Relaxed surfaces of Hf6PoN2 (C2221)

Miller indices refer to the conventional cell with roughly a = 5.4 Å, b = 22.6 Å, c = 5.3 Å. A slab's termination, or an adsorbate's site, needn't be the most stable one. Unless it was free, the lattice is the bulk crystal's, which may come from another functional.

A (010) slab (12 Hf, 4 N and 2 Po atoms), relaxed in r2SCAN:
18
Lattice="5.2575 0 0 0 5.4486 0 0 0 26.3201" pbc="T T F"
Po 2.711 1.242 7.607
Hf 0.082 1.646 9.176
Hf 2.481 3.923 9.157
N 1.308 2.732 10.595
Hf 2.788 1.025 10.824
Hf 5.104 4.418 10.788
Hf 0.131 1.706 12.345
Hf 2.489 3.739 12.335
N 3.937 0 12.391
N 1.308 2.724 13.929
Hf 2.759 1.018 13.975
Hf 5.118 4.433 13.985
Hf 0.159 1.7 15.496
Hf 2.475 3.755 15.532
N 3.937 5.441 15.725
Hf 2.71 1.079 17.144
Hf 5.109 4.25 17.163
Po 0.083 1.483 18.713

A (201) slab (60 Hf, 20 N and 10 Po atoms), relaxed in r2SCAN with the first 29 atoms held:
90
Lattice="11.8428 0 0 5.9214 11.3201 0 0 0 26.3631" pbc="T T F"
N 3.674 4.879 11.128
N 15.517 8.233 11.128
Hf 11.356 4.835 11.358
Hf 11.364 8.001 11.369
Hf 11.339 1.678 11.522
Hf 5.185 3.319 11.503
Hf 5.18 6.485 11.49
Po 5.402 0 11.607
Hf 5.324 9.642 11.571
N 7.261 3.088 12.338
N 7.261 6.441 12.338
Po 9.12 0 13.069
Hf 9.198 9.642 13.105
Hf 3.184 1.678 13.153
Hf 9.338 3.319 13.173
Hf 9.342 6.485 13.185
Hf 3.166 4.835 13.317
Hf 15.002 8.001 13.306
N 10.849 4.879 13.547
N 10.849 8.233 13.547
Hf 6.688 4.835 13.777
Hf 6.696 8.001 13.788
Hf 6.671 1.678 13.941
Hf 12.36 3.319 13.921
Hf 12.355 6.485 13.909
Po 0.734 0 14.025
Hf 12.499 9.642 13.99
N 2.593 3.088 14.757
N 14.436 6.441 14.757
N 4.804 3.191 8.085
N 4.858 6.427 8.122
Po 12.396 11.13 8.071
Hf 12.72 1.792 8.436
Hf 6.796 3.328 8.454
N 8.279 4.913 8.534
Hf 6.855 6.567 8.484
Hf 6.806 9.746 8.542
Hf 12.482 4.788 8.608
Hf 12.51 7.968 8.558
N 8.321 8.211 8.666
Hf 3.847 4.825 8.853
Hf 15.996 8.118 8.931
Po 10.106 0.088 8.97
Hf 4.071 1.622 9.063
Hf 9.862 3.38 9.053
Hf 9.845 6.475 9.094
Hf 9.942 9.542 9.157
N 11.928 6.427 9.928
N 11.901 3.124 9.967
Hf 13.837 9.659 10.599
Hf 7.847 1.685 10.662
Po 1.968 0.045 10.77
Hf 2.147 3.313 10.849
Hf 13.989 6.509 10.839
Hf 7.874 4.83 10.923
Hf 7.839 8.002 10.93
Po 4.445 0.015 15.5
Hf 4.656 6.481 15.635
Hf 16.38 9.632 15.614
Hf 10.441 1.67 15.71
Hf 4.649 3.319 15.654
Hf 10.401 4.858 15.746
Hf 10.371 8.04 15.731
N 6.194 4.911 15.963
N 6.19 8.224 15.997
Hf 13.847 8.005 16.149
Hf 7.736 3.358 16.242
Hf 13.801 4.835 16.155
Hf 7.723 6.521 16.271
Po 7.898 0.07 16.359
Hf 2.007 1.72 16.489
Hf 7.876 9.684 16.537
N 9.826 3.171 17.18
N 9.799 6.46 17.182
Hf 5.817 1.68 17.94
Hf 11.821 9.588 17.944
Hf 11.906 6.505 18.016
Hf 11.901 3.441 18.116
Hf 5.867 4.766 18.124
Hf 5.754 8.103 18.126
Po 11.63 0.115 18.241
N 13.443 8.178 18.416
Hf 9.222 4.824 18.497
N 13.488 4.936 18.499
Hf 14.951 6.535 18.517
Hf 9.231 8.02 18.533
Hf 3.225 3.399 18.559
Hf 14.958 9.67 18.574
Hf 8.975 1.833 18.686
Po 9.431 11.22 19.104

A (112) slab (60 Hf, 20 N and 10 Po atoms), relaxed in r2SCAN with the first 34 atoms held:
90
Lattice="11.6433 0 0 2.5497 11.8275 0 0 0 26.7557" pbc="T T F"
Hf 8.176 3.242 11.259
Hf 7.817 8.88 11.398
N 4.914 11.729 11.612
Hf 10.919 8.379 11.748
Po 11.358 2.443 11.818
N 8.174 11.026 11.96
Hf 2.987 1.979 12.209
Hf 2.539 7.722 12.191
Hf 6.068 1.327 12.532
Hf 5.575 6.98 12.661
Hf 9.105 0.505 12.838
N 4.744 3.067 12.975
Hf 8.657 6.329 12.986
Po 11.929 5.736 13.118
Hf 3.275 11.582 13.093
N 8.004 2.364 13.324
Hf 6.376 11 13.281
Hf 3.467 4.809 13.417
Hf 9.451 10.324 13.614
Hf 6.543 4.134 13.753
N 3.639 6.984 13.966
Hf 9.644 3.633 14.103
Po 12.633 9.525 14.172
N 6.9 6.281 14.315
Hf 1.264 2.976 14.546
Hf 4.262 9.062 14.564
Hf 7.343 8.409 14.886
Hf 4.301 2.235 15.016
Hf 10.379 7.587 15.193
Hf 7.382 1.584 15.34
N 6.019 10.149 15.33
Hf 2 6.837 15.448
Po 10.654 0.991 15.473
Hf 5.101 6.255 15.635
Hf 5.541 11.258 7.739
Hf 8.527 10.653 8.15
N 4.76 0.652 8.201
Po 11.784 3.168 8.186
Hf 5.524 4.708 8.166
Hf 11.532 10.006 8.328
Hf 8.65 3.996 8.374
Hf 3.234 9.431 8.513
N 10.427 11.797 8.549
Hf 6.254 8.474 8.579
Hf 3.523 2.383 8.692
Hf 9.484 7.78 8.911
Hf 6.528 1.755 8.962
Hf 9.532 1.225 9.235
Po 12.645 7.127 9.208
N 3.714 4.58 9.251
N 6.897 3.96 9.587
Hf 1.264 0.581 9.76
Hf 4.218 6.701 9.919
Hf 7.352 6.057 10.256
Hf 10.388 5.179 10.428
Hf 6.853 11.751 10.378
Hf 2.04 4.435 10.587
N 6.011 7.8 10.646
Hf 9.931 11.08 10.687
Po 13.166 10.479 10.817
Hf 5.124 3.84 10.955
N 9.284 7.123 10.967
Hf 4.741 9.575 11.048
Hf 2.18 0.09 15.676
N 9.298 9.437 15.668
Hf 8.199 5.559 15.924
Hf 7.864 11.211 16.007
N 2.368 2.242 16.319
Po 11.324 4.772 16.373
Hf 10.924 10.773 16.49
N 5.598 1.493 16.677
Hf 3.034 4.318 17.037
Hf 2.569 10.21 17.159
Hf 6.071 3.658 17.305
Hf 5.648 9.611 17.539
Hf 9.055 2.909 17.622
Hf 3.768 1.442 17.841
Hf 0.74 2.124 17.813
N 4.829 5.484 17.828
Hf 8.751 8.777 17.778
Hf 3.453 7.152 18.046
Po 11.891 8.136 18.028
N 7.968 4.714 18.073
Hf 6.899 0.782 18.207
Hf 6.683 6.506 18.257
N 3.789 9.171 18.315
Hf 9.729 5.914 18.577
N 6.945 8.492 18.627
Hf 12.654 5.222 18.905
Po 9.903 0.298 19.073

A (001) slab (48 Hf, 16 N and 8 Po atoms), relaxed in r2SCAN:
72
Lattice="5.4486 0 0 0 22.6403 0 0 0 25.5149" pbc="T T F"
N 0.084 14.479 7.873
N 0.044 17.844 7.872
Po 3.769 10.956 8.222
Po 1.115 0.051 8.421
Hf 1.002 16.203 8.577
Hf 0.992 19.429 8.618
Hf 3.565 7.835 8.77
Hf 1.068 13.04 8.761
Hf 3.685 4.701 8.914
Hf 1.016 9.464 8.864
Hf 3.763 14.716 8.887
Hf 3.749 17.996 8.949
Hf 0.906 3.283 9.017
Hf 0.809 6.453 8.961
Hf 3.905 21.031 9.01
Hf 3.769 1.612 9.096
N 2.762 16.307 10.079
N 5.328 8.139 10.161
N 2.718 19.636 10.198
N 5.428 4.838 10.253
Hf 4.169 9.64 11.201
Po 1.478 11.276 11.332
Hf 4.368 13.046 11.295
Hf 1.773 14.675 11.256
Hf 1.779 17.866 11.306
Hf 1.543 21.03 11.343
Hf 4.427 6.458 11.4
Hf 1.596 1.697 11.482
Hf 4.429 3.291 11.479
Hf 4.496 16.201 11.484
Hf 1.715 4.829 11.616
Hf 1.644 7.994 11.568
Hf 4.469 19.375 11.604
Po 4.286 22.612 11.607
N 0.041 14.408 12.659
N 0.047 17.782 12.723
N 2.678 6.462 12.792
N 2.683 3.088 12.856
Hf 3.704 8.055 13.911
Po 3.887 11.292 13.908
Hf 1.01 16.149 13.899
Hf 1.08 19.314 13.947
Hf 3.677 4.881 14.031
Hf 1.129 13.017 14.033
Hf 3.743 14.611 14.036
Hf 3.746 17.778 14.115
Hf 3.805 1.726 14.22
Hf 0.945 6.545 14.209
Hf 1.182 9.709 14.172
Po 1.246 22.596 14.182
Hf 0.951 3.355 14.259
Hf 4.004 20.96 14.314
N 0.007 8.316 15.317
N 2.745 16.158 15.262
N 5.411 4.987 15.436
N 2.845 19.459 15.354
Hf 4.404 12.932 16.419
Hf 4.268 9.711 16.504
Hf 1.818 14.603 16.498
Hf 4.41 3.395 16.628
Hf 4.424 6.676 16.566
Hf 4.488 16.021 16.601
Hf 1.915 17.773 16.554
Hf 4.608 19.155 16.745
Hf 1.708 20.784 16.651
Hf 1.657 1.72 16.754
Hf 1.722 4.883 16.938
Hf 1.732 8.109 16.897
Po 1.61 11.371 17.094
Po 4.404 22.276 17.293
N 2.64 3.158 17.642
N 2.68 6.524 17.643

A (111) slab (36 Hf, 12 N and 6 Po atoms), relaxed in r2SCAN with the first 21 atoms held:
54
Lattice="7.5716 0 0 -1.9605 11.4771 0 0 0 25.9998" pbc="T T F"
Hf 5.041 7.057 10.919
Po 1.013 10.402 11.037
Po 5.004 10.37 11.232
N 4.969 1.954 11.643
Hf 2.734 2.204 11.555
Hf -0.368 2.161 11.808
N 1.183 3.721 11.938
Hf 2.726 5.328 12.066
N 4.969 5.262 12.196
Hf -0.36 5.282 12.34
N 1.183 7.029 12.491
Hf 2.888 8.436 12.617
Hf -0.522 8.401 12.83
Hf 4.922 0.283 13.095
Hf 1.365 0.222 13.458
Hf 4.885 3.423 13.457
Hf 4.896 6.544 13.987
Hf 1.401 3.309 14.137
Hf 1.391 6.433 14.651
Po 4.934 9.779 14.768
Po 1.353 9.746 14.963
Po 1.305 11.009 7.431
Hf 6.44 2.852 7.919
N 0.959 2.515 8.107
N 4.675 4.405 8.069
Hf 3.213 2.784 8.19
Hf 6.373 5.934 8.458
N 1.019 5.844 8.675
Hf 3.25 5.948 8.692
N 4.791 7.621 8.69
Hf -1.023 9.033 8.887
Hf 3.182 9.058 9.084
Hf 0.94 0.835 9.301
Hf 5.077 0.882 9.675
Hf 0.92 4.032 9.733
Hf 0.979 7.255 10.222
Hf 5.055 3.944 10.414
Hf 6.653 1.555 15.253
N 1.313 1.311 15.405
Hf 3.55 1.505 15.531
N 5.09 3.111 15.61
Hf 6.661 4.716 15.722
N 1.3 4.609 16.008
Hf 3.523 4.67 16.077
N 5.101 6.374 16.162
Hf -0.757 7.846 16.397
Hf 3.365 7.786 16.544
Hf -0.729 11.162 16.92
Hf 1.174 2.73 17.098
Hf 3.306 11.008 17.133
Hf 5.357 2.741 17.648
Hf 1.148 5.956 17.66
Hf 5.308 5.958 18.176
Po 1.25 9.027 18.596

A (112) slab (60 Hf, 20 N and 10 Po atoms), relaxed in r2SCAN with the first 31 atoms held:
90
Lattice="11.6433 0 0 2.5497 11.8275 0 0 0 26.7045" pbc="T T F"
Hf 5.101 3.918 11.318
N 9.279 7.11 11.361
Hf 4.742 9.554 11.454
Hf 8.176 3.242 11.651
Hf 7.817 8.88 11.79
N 4.914 11.729 12.003
Hf 10.919 8.379 12.14
Po 11.358 2.443 12.209
N 8.174 11.026 12.352
Hf 2.987 1.979 12.601
Hf 2.539 7.722 12.583
Hf 6.068 1.327 12.924
Hf 5.575 6.98 13.053
Hf 9.105 0.505 13.23
N 4.744 3.067 13.367
Hf 8.657 6.329 13.378
Po 11.929 5.736 13.51
Hf 3.275 11.582 13.485
N 8.004 2.364 13.716
Hf 6.376 11 13.672
Hf 3.467 4.809 13.808
Hf 9.451 10.324 14.006
Hf 6.543 4.134 14.145
N 3.639 6.984 14.358
Hf 9.644 3.633 14.495
Po 12.633 9.525 14.564
N 6.9 6.281 14.707
Hf 1.264 2.976 14.938
Hf 4.262 9.062 14.956
Hf 7.343 8.409 15.278
Hf 4.301 2.235 15.407
Po 14.048 11.528 7.383
N 8.083 8.748 8.02
Hf 2.695 5.312 8.084
Hf 5.429 11.225 8.227
Hf 8.51 10.682 8.398
N 4.677 0.642 8.536
Hf 5.56 4.677 8.478
Po 11.878 3.43 8.615
Hf 11.595 10.132 8.689
Hf 8.639 4.037 8.781
N 7.847 0.026 8.931
Hf 6.288 8.309 8.867
Hf 3.154 9.08 8.942
Hf 3.515 2.406 9.017
Hf 9.427 7.82 9.186
Hf 6.504 1.767 9.361
Hf 9.543 1.252 9.509
Po 12.49 7.205 9.576
N 3.686 4.618 9.735
N 6.898 3.962 10.008
Hf 1.235 0.634 10.186
Hf 4.25 6.691 10.384
Hf 7.354 6.06 10.671
Hf 6.841 11.786 10.76
Hf 10.353 5.218 10.854
N 6.027 7.818 11.034
Hf 1.949 4.439 11.064
Hf 9.917 11.098 11.052
Po 13.163 10.476 11.189
Hf 10.406 7.572 15.69
N 6.047 10.142 15.705
Hf 7.396 1.655 15.752
Po 10.631 1 15.945
Hf 2.023 6.865 15.925
Hf 2.217 0.078 16.05
Hf 5.088 6.225 15.974
N 9.273 9.423 16.065
Hf 8.181 5.571 16.292
Hf 7.877 11.231 16.412
N 2.406 2.234 16.662
Hf 10.91 10.826 16.843
N 5.613 1.527 17.05
Po 11.478 4.791 17.014
Hf 3.073 4.329 17.401
Hf 2.594 10.237 17.414
Hf 6.077 3.699 17.696
Hf 5.633 9.613 17.838
Hf 9.062 2.921 17.949
Hf 0.863 2.018 18.148
Hf 8.766 8.786 18.089
Hf 3.805 1.477 18.219
N 4.797 5.443 18.191
N 7.928 4.787 18.424
Hf 3.62 7.294 18.419
Po 11.89 8.308 18.421
Hf 6.602 6.631 18.522
Hf 6.88 0.82 18.606
N 3.778 9.304 18.677
Hf 9.52 5.95 18.975

A (001) slab (24 Hf, 8 N and 4 Po atoms), relaxed in r2SCAN with the first 16 atoms held:
36
Lattice="5.4486 0 0 2.7243 11.3201 0 0 0 25.5149" pbc="T T F"
Hf 4.421 3.319 11.298
Hf 4.434 6.485 11.3
Po 4.229 0 11.443
Hf 4.296 9.642 11.391
Hf 1.572 1.678 11.496
Hf 1.71 4.835 11.586
Hf 7.145 8.001 11.588
N 2.724 3.088 12.757
N 2.724 6.441 12.757
Hf 3.739 4.835 13.928
Hf 3.752 8.001 13.927
Hf 3.876 1.678 14.019
Po 1.22 0 14.072
Hf 6.601 9.642 14.124
Hf 1.027 3.319 14.217
Hf 6.463 6.485 14.215
N 2.798 3.118 7.923
Po 3.805 11.121 8.359
Hf 3.751 4.781 8.664
Hf 3.764 1.681 8.836
Hf 3.684 8.017 8.763
Hf 6.524 9.55 8.908
Hf 1.021 3.361 8.951
Hf 6.361 6.551 8.965
N 5.457 4.904 10.165
N 5.401 8.205 10.191
N 5.494 8.24 15.322
N 5.434 4.883 15.371
Hf 4.506 3.274 16.525
Hf 1.69 1.62 16.57
Hf 4.477 6.548 16.556
Hf 4.354 9.619 16.551
Hf 1.755 4.83 16.819
Hf 7.235 8.004 16.894
Po 4.378 0.018 17.126
N 2.727 6.396 17.628

A (100) slab (48 Hf, 16 N and 8 Po atoms), relaxed in r2SCAN:
72
Lattice="5.2575 0 0 0 22.6403 0 0 0 25.8972" pbc="T T F"
N 3.655 14.45 7.997
Po 2.53 22.468 8.102
Hf 2.739 2.933 8.427
Hf 2.693 6.665 8.44
Hf 2.631 16.153 8.468
Hf 2.65 19.413 8.455
N 2.007 4.758 8.7
Po 0.042 11.159 8.7
Hf 2.675 13.017 8.913
Hf 2.669 9.64 8.975
Hf 0.072 14.748 9.194
Hf 5.119 20.963 9.18
Hf 0.188 1.603 9.261
Hf 0.031 4.701 9.28
Hf 0.017 7.939 9.275
Hf 0.055 17.882 9.306
N 1.295 19.552 10.123
N 3.911 3.021 10.172
N 3.957 6.34 10.159
N 1.29 16.315 10.224
Hf 2.62 4.758 11.08
Hf 2.546 17.884 11.173
Hf 2.596 21.017 11.161
Hf 2.554 1.636 11.255
Hf 2.75 7.914 11.278
Hf 2.397 14.713 11.304
Po 2.589 11.311 11.546
Hf 0.044 9.584 11.706
Hf 5.098 13.062 11.697
Po 5.217 22.606 11.801
Hf 5.256 3.249 12.01
Hf 0.047 6.39 11.981
Hf 5.121 16.237 11.975
Hf 5.161 19.385 11.996
N 1.299 4.796 12.938
N 3.906 14.468 12.935
N 1.278 8.172 12.962
N 3.928 17.845 12.96
Hf 2.532 3.255 13.901
Hf 2.492 6.403 13.922
Hf 2.676 16.251 13.916
Hf 2.627 19.391 13.887
Po 2.588 0.034 14.096
Hf 2.47 9.578 14.2
Hf 2.673 13.056 14.191
Po 5.218 11.33 14.352
Hf 5.025 7.927 14.593
Hf 0.121 14.727 14.619
Hf 5.183 21.004 14.642
Hf 5.225 1.623 14.736
Hf 5.175 4.756 14.724
Hf 5.249 17.882 14.818
N 3.919 6.325 15.673
N 1.328 16.3 15.738
N 1.282 19.619 15.725
N 3.924 3.088 15.774
Hf 2.684 4.758 16.591
Hf 2.645 14.701 16.622
Hf 2.66 17.939 16.617
Hf 2.817 21.037 16.636
Hf 2.491 1.677 16.717
Hf 2.7 7.892 16.703
Hf 0.04 13 16.922
Hf 0.046 9.624 16.985
Po 2.671 11.481 17.197
N 4.636 17.882 17.197
Hf 0.021 3.228 17.443
Hf 0.003 6.487 17.429
Hf 0.064 15.975 17.457
Hf 0.111 19.707 17.47
Po 5.159 0.173 17.795
N 1.026 8.191 17.9

A (001) slab (24 Hf, 8 N and 4 Po atoms), relaxed in r2SCAN with the first 18 atoms held:
36
Lattice="5.4486 0 0 2.7243 11.3201 0 0 0 24.3455" pbc="T T F"
Hf 3.739 4.835 10.13
Hf 3.752 8.001 10.129
Hf 3.876 1.678 10.221
Po 1.22 0 10.274
Hf 6.601 9.642 10.326
Hf 1.027 3.319 10.419
Hf 6.463 6.485 10.417
N 5.449 4.879 11.588
N 5.449 8.233 11.588
Hf 4.421 3.319 12.757
Hf 4.434 6.485 12.759
Hf 4.296 9.642 12.85
Po 4.229 0 12.902
Hf 1.572 1.678 12.955
Hf 1.71 4.835 13.046
Hf 7.145 8.001 13.047
N 2.724 3.088 14.217
N 2.724 6.441 14.217
Po 4.352 0.012 7.213
Hf 4.48 3.308 7.592
Hf 4.412 6.525 7.591
Hf 1.654 1.723 7.759
Hf 1.806 4.762 7.78
Hf 7.197 8.008 7.787
Hf 4.411 9.644 7.754
N 2.771 3.105 9.02
N 2.7 6.431 8.976
Hf 3.868 1.756 15.421
Hf 3.758 4.781 15.391
Hf 3.767 8.017 15.36
Hf 6.535 9.677 15.519
Hf 0.985 3.32 15.746
Hf 6.461 6.545 15.77
Po 1.119 0.13 15.875
N 5.521 8.256 16.417
N 5.49 4.914 16.475

A (201) slab (60 Hf, 20 N and 10 Po atoms), relaxed in r2SCAN with the first 34 atoms held:
90
Lattice="11.8428 0 0 5.9214 11.3201 0 0 0 27.0943" pbc="T T F"
Hf 11.356 4.835 11.358
Hf 11.364 8.001 11.369
Hf 11.339 1.678 11.522
Hf 5.185 3.319 11.503
Hf 5.18 6.485 11.49
Po 5.402 0 11.607
Hf 5.324 9.642 11.571
N 7.261 3.088 12.338
N 7.261 6.441 12.338
Po 9.12 0 13.069
Hf 9.198 9.642 13.105
Hf 3.184 1.678 13.153
Hf 9.338 3.319 13.173
Hf 9.342 6.485 13.185
Hf 3.166 4.835 13.317
Hf 15.002 8.001 13.306
N 10.849 4.879 13.547
N 10.849 8.233 13.547
Hf 6.688 4.835 13.777
Hf 6.696 8.001 13.788
Hf 6.671 1.678 13.941
Hf 12.36 3.319 13.921
Hf 12.355 6.485 13.909
Po 0.734 0 14.025
Hf 12.499 9.642 13.99
N 2.593 3.088 14.757
N 14.436 6.441 14.757
Po 4.452 0 15.488
Hf 16.373 9.642 15.524
Hf 10.358 1.678 15.572
Hf 4.67 3.319 15.592
Hf 4.674 6.485 15.604
Hf 10.341 4.835 15.736
Hf 10.334 8.001 15.725
N 4.761 3.209 8.032
Po 12.348 11.079 8.035
Hf 12.704 1.78 8.436
Hf 6.747 3.455 8.439
Hf 6.788 9.691 8.503
Hf 12.489 4.797 8.604
N 8.289 4.97 8.582
Hf 6.796 6.567 8.583
Hf 12.512 7.979 8.56
N 8.302 8.183 8.683
Po 10.089 0.095 8.947
Hf 3.946 4.864 8.897
Hf 4.064 1.654 9.03
Hf 9.848 3.412 9.044
Hf 16.005 8.135 8.995
Hf 9.833 6.487 9.098
Hf 9.913 9.541 9.16
N 11.94 6.433 9.926
N 11.899 3.127 9.954
Hf 7.819 1.709 10.611
Hf 13.829 9.676 10.584
Po 1.959 0.028 10.748
Hf 2.162 3.336 10.821
Hf 14.002 6.515 10.835
Hf 7.886 4.832 10.933
Hf 7.846 8.007 10.947
N 3.676 4.904 11.108
N 15.524 8.238 11.116
N 6.184 4.912 16.01
N 6.183 8.232 16.009
Hf 7.716 3.329 16.228
Hf 13.807 4.829 16.152
Hf 13.858 7.998 16.165
Po 7.88 0.048 16.332
Hf 7.718 6.511 16.275
Hf 2.015 1.691 16.445
Hf 7.867 9.661 16.522
N 9.792 3.125 17.135
N 9.779 6.432 17.18
Hf 5.786 1.612 17.911
Hf 11.768 9.56 17.939
Hf 11.858 3.377 18.049
Hf 11.875 6.464 17.996
Po 11.57 0.082 18.143
Hf 5.953 4.736 18.201
Hf 5.76 8.112 18.187
N 13.384 8.182 18.433
Hf 3.17 3.337 18.509
Hf 9.222 4.789 18.492
N 13.449 4.858 18.521
Hf 9.218 7.994 18.538
Hf 14.887 9.707 18.549
Hf 14.87 6.517 18.599
Hf 8.925 1.821 18.67
N 5.025 6.401 18.912
Po 9.358 11.258 19.055

A (221) slab (60 Hf, 20 N and 10 Po atoms), relaxed in r2SCAN with the first 34 atoms held:
90
Lattice="11.6433 0 0 1.2749 11.774 0 0 0 27.0251" pbc="T T F"
Hf 7.382 3.24 11.336
Hf 9.644 8.833 11.482
Hf 6.068 6.045 11.609
N 8.004 7.35 11.62
N 2.364 4.352 11.728
Po 10.654 2.845 11.798
Hf 8.176 11.509 11.808
Hf 1.264 8.573 12.231
Hf 9.105 5.571 12.348
N 5.625 3.999 12.429
Hf 2.193 2.282 12.593
Po 11.358 11.205 12.733
Hf 0.725 5.124 13.002
Hf 4.301 8.262 13.051
N 3.469 0.624 13.285
Hf 5.268 1.945 13.267
Hf 2.987 11.069 13.325
Hf 3.826 4.771 13.501
Hf 7.382 7.935 13.702
Hf 8.369 1.754 13.848
N 6.729 0.271 13.986
Hf 6.068 10.74 13.975
N 2.364 9.048 14.094
Hf 6.901 4.43 14.173
Po 10.654 7.541 14.163
Hf 11.632 1.494 14.596
Hf 9.105 10.266 14.713
N 5.625 8.695 14.794
Hf 2.193 6.978 14.959
Po 10.083 4.126 15.099
Hf 3.026 1.183 15.417
Hf 12.368 9.819 15.367
Hf 5.268 6.64 15.632
N 3.469 5.32 15.651
Hf 2.7 10.764 7.783
Po 11.596 1.974 7.878
Hf 3.551 4.915 8.122
Hf 2.088 7.617 8.433
Hf 5.577 10.672 8.427
Hf 3.123 1.739 8.542
N 4.816 3.099 8.451
Hf 6.51 4.419 8.745
Hf 5.069 7.38 8.804
N 7.903 2.739 9.15
Hf 8.611 10.311 9.08
Hf 9.565 4.052 9.186
Hf 6.063 1.411 9.259
Po 11.748 10.015 9.252
N 3.723 11.476 9.428
Hf 8.226 6.882 9.493
Hf 9.043 0.991 9.795
Hf 1.353 3.912 9.825
N 6.894 11.104 10.08
Po 11.338 6.471 10.186
Hf 3.489 9.397 10.358
Hf 0.698 0.469 10.552
Hf 4.29 3.508 10.736
Hf 3.024 6.371 10.918
N 4.786 7.708 10.955
Hf 6.558 9.046 10.984
Hf 3.844 0.137 11.136
Hf 1.715 3.984 15.62
Hf 3.827 9.504 15.834
Hf 6.097 0.811 16.077
Hf 4.824 3.633 16.279
Hf 8.311 6.489 16.316
N 1.113 1.947 16.417
N 6.707 4.963 16.37
Hf 6.896 9.181 16.471
Po 9.37 0.566 16.725
N 4.319 1.591 17.134
Hf 7.787 3.172 17.116
Hf 11.556 6.114 17.075
Hf 2.222 11.684 17.356
Po 10.223 8.929 17.488
Hf 11.232 2.882 17.706
Hf 2.96 5.557 17.881
Hf 1.73 8.65 17.93
Hf 5.223 11.307 17.983
Hf 2.53 2.362 18.087
N 3.415 9.969 18.191
N 1.324 6.709 18.334
Hf 6.14 5.455 18.504
Hf 8.184 11.07 18.537
Hf 4.835 8.33 18.565
N 6.603 9.639 18.731
Hf 5.555 2.063 18.801
N 4.43 6.389 18.999
Hf 7.861 7.925 19.042
Po 9.314 5.036 19.087

A (221) slab (60 Hf, 20 N and 10 Po atoms), relaxed in r2SCAN with the first 33 atoms held:
90
Lattice="11.6433 0 0 1.2749 11.774 0 0 0 26.6628" pbc="T T F"
Hf 4.793 3.661 11.247
N 6.729 4.967 11.258
Po 9.379 0.462 11.436
N 1.09 1.969 11.366
Hf 6.901 9.125 11.445
Hf 11.632 6.19 11.869
Hf 7.83 3.187 11.985
N 4.35 1.616 12.066
Hf 2.193 11.673 12.231
Po 10.083 8.821 12.371
Hf 11.093 2.74 12.639
Hf 3.026 5.878 12.689
N 3.469 10.015 12.923
Hf 5.268 11.335 12.905
Hf 1.712 8.685 12.963
Hf 2.551 2.387 13.138
Hf 6.107 5.552 13.34
Hf 8.369 11.145 13.485
Hf 4.793 8.356 13.612
N 6.729 9.662 13.624
N 1.09 6.664 13.731
Hf 5.626 2.047 13.811
Po 9.379 5.157 13.801
Hf 11.632 10.885 14.234
N 4.35 6.311 14.432
Hf 7.83 7.883 14.351
Hf 0.918 4.594 14.596
Po 8.808 1.743 14.736
Hf 11.093 7.436 15.005
Hf 3.026 10.573 15.054
Hf 0.437 1.607 15.328
N 2.194 2.936 15.288
Hf 3.993 4.257 15.27
Po 11.551 11.466 7.567
Hf 2.278 2.482 7.766
N 3.526 0.682 8.106
Hf 0.744 4.978 8.109
Hf 4.192 8.279 8.136
Hf 3.055 11.136 8.269
Hf 5.223 2.015 8.405
Hf 3.761 4.927 8.47
Hf 7.324 7.92 8.69
N 6.605 0.333 8.819
Hf 8.264 1.647 8.836
Po 10.533 7.582 8.875
Hf 6.039 10.784 8.889
N 2.461 9.124 9.042
Hf 6.912 4.498 9.118
Hf 9.05 10.373 9.404
Hf 11.724 1.596 9.455
N 5.601 8.704 9.681
Po 10.008 4.076 9.861
Hf 2.18 7.021 9.914
Hf 12.401 9.809 10.154
Hf 3.017 1.116 10.39
Hf 1.754 3.979 10.605
N 3.486 5.34 10.593
Hf 5.264 6.664 10.612
Hf 3.866 9.518 10.821
Hf 6.099 0.832 11.013
Hf 8.379 6.478 11.043
Hf 2.562 7.09 15.493
Hf 6.106 10.242 15.694
Hf 3.551 1.26 15.924
Hf 7.044 4.107 15.926
N 5.447 2.589 16.01
Hf 5.659 6.778 16.11
Po 9.346 9.964 16.122
N 12.746 11.318 16.11
Hf 6.527 0.786 16.775
Hf 10.308 3.754 16.768
N 4.337 10.986 16.781
Po 8.917 6.52 17.042
Hf 12.63 9.267 17.055
Hf 9.912 0.344 17.412
Hf 1.722 3.216 17.528
Hf 4.038 8.922 17.616
Hf 12.07 6.39 17.706
N 2.256 7.551 17.807
Hf 2.563 11.759 17.752
N 11.74 4.39 17.969
Hf 4.885 3.075 18.142
Hf 7.092 8.768 18.127
Hf 3.64 5.945 18.213
N 5.438 7.238 18.364
Hf 5.611 11.486 18.434
Hf 10.213 8.768 18.628
Po 8.048 2.699 18.723
N 3.189 4.018 18.665
Hf 6.657 5.608 18.755
